Relaxed surfaces of Ag5Hf12Re5Os4 (P4/mmm)

Miller indices refer to the conventional cell with roughly a = 3.3 Å, c = 42.3 Å. A slab's termination, or an adsorbate's site, needn't be the most stable one. Unless it was free, the lattice is the bulk crystal's, which may come from another functional.

A (001) slab (5 Ag, 12 Hf, 4 Os and 5 Re atoms), relaxed in RPBE with the first 13 atoms held:
26
Lattice="3.3175 0 0 0 3.3175 0 0 0 56.6998" pbc="T T F"
Hf 1.659 1.659 6.287
Re 0 0 7.744
Hf 1.659 1.659 9.465
Os 0 0 11.104
Hf 1.659 1.659 12.722
Os 0 0 14.351
Hf 1.659 1.659 15.988
Re 0 0 17.675
Hf 1.659 1.659 19.188
Ag 0 0 21.026
Ag 1.659 1.659 22.687
Hf 0 0 24.52
Re 1.659 1.659 26.103
Hf 0 0 27.689
Ag 1.659 1.659 29.515
Ag 0 0 31.177
Hf 1.659 1.659 33.013
Re 0 0 34.528
Hf 1.659 1.659 36.216
Os 0 0 37.853
Hf 1.659 1.659 39.481
Os 0 0 41.101
Hf 1.659 1.659 42.748
Re 0 0 44.432
Hf 1.659 1.659 45.951
Ag 0 0 47.948

A (001) slab with CO added as an adsorbate (20 Ag, 1 C, 48 Hf, 1 O, 16 Os and 20 Re atoms), relaxed in RPBE with the first 52 atoms held:
106
Lattice="6.635 0 0 0 6.635 0 0 0 56.6998" pbc="T T F"
Ag 0 0 6.25
Ag 3.318 0 6.25
Ag 0 3.318 6.25
Ag 3.318 3.318 6.25
Hf 1.659 1.659 8.246
Hf 4.976 1.659 8.246
Hf 1.659 4.976 8.246
Hf 4.976 4.976 8.246
Re 0 0 9.765
Re 3.318 0 9.765
Re 0 3.318 9.765
Re 3.318 3.318 9.765
Hf 1.659 1.659 11.447
Hf 4.976 1.659 11.447
Hf 1.659 4.976 11.447
Hf 4.976 4.976 11.447
Os 0 0 13.097
Os 3.318 0 13.097
Os 0 3.318 13.097
Os 3.318 3.318 13.097
Hf 1.659 1.659 14.715
Hf 4.976 1.659 14.715
Hf 1.659 4.976 14.715
Hf 4.976 4.976 14.715
Os 0 0 16.344
Os 3.318 0 16.344
Os 0 3.318 16.344
Os 3.318 3.318 16.344
Hf 1.659 1.659 17.981
Hf 4.976 1.659 17.981
Hf 1.659 4.976 17.981
Hf 4.976 4.976 17.981
Re 0 0 19.669
Re 3.318 0 19.669
Re 0 3.318 19.669
Re 3.318 3.318 19.669
Hf 1.659 1.659 21.181
Hf 4.976 1.659 21.181
Hf 1.659 4.976 21.181
Hf 4.976 4.976 21.181
Ag 0 0 23.019
Ag 3.318 0 23.019
Ag 0 3.318 23.019
Ag 3.318 3.318 23.019
Ag 1.659 1.659 24.68
Ag 4.976 1.659 24.68
Ag 1.659 4.976 24.68
Ag 4.976 4.976 24.68
Hf 0 0 26.513
Hf 3.318 0 26.513
Hf 0 3.318 26.513
Hf 3.318 3.318 26.513
Re 1.66 1.659 28.1
Re 4.977 1.659 28.1
Re 1.66 4.976 28.1
Re 4.977 4.976 28.1
Hf 0.002 0 29.687
Hf 3.319 0 29.687
Hf 0.002 3.318 29.688
Hf 3.319 3.318 29.687
Ag 1.661 1.659 31.51
Ag 4.978 1.659 31.51
Ag 1.661 4.976 31.51
Ag 4.978 4.977 31.51
Ag 0.003 0 33.169
Ag 3.32 0 33.168
Ag 0.003 3.318 33.167
Ag 3.321 3.318 33.169
Hf 1.662 1.659 35.004
Hf 4.979 1.658 35.004
Hf 1.662 4.977 35.004
Hf 4.979 4.977 35.004
Re 0.004 0 36.523
Re 3.322 0 36.52
Re 0.004 3.318 36.52
Re 3.322 3.318 36.523
Hf 1.663 1.659 38.208
Hf 4.981 1.659 38.209
Hf 1.663 4.976 38.208
Hf 4.981 4.976 38.209
Os 0.004 0 39.846
Os 3.322 0 39.841
Os 0.003 3.318 39.844
Os 3.322 3.318 39.847
Hf 1.666 1.656 41.48
Hf 4.979 1.656 41.484
Hf 1.666 4.979 41.48
Hf 4.979 4.979 41.484
Os 0.004 0 43.091
Os 3.322 0 43.088
Os 0.006 3.318 43.084
Os 3.323 3.318 43.094
Hf 1.657 1.674 44.745
Hf 1.657 4.961 44.745
Hf 4.993 1.674 44.767
Hf 4.993 4.961 44.767
Re 3.334 0 46.316
Re 0.017 0 46.432
Re 3.315 3.318 46.456
Re 6.632 3.318 46.463
Hf 1.691 1.63 47.951
Hf 4.922 1.579 48.013
Hf 1.691 5.005 47.951
Hf 4.922 5.056 48.013
C 3.181 0 48.61
O 4.46 0 49.404
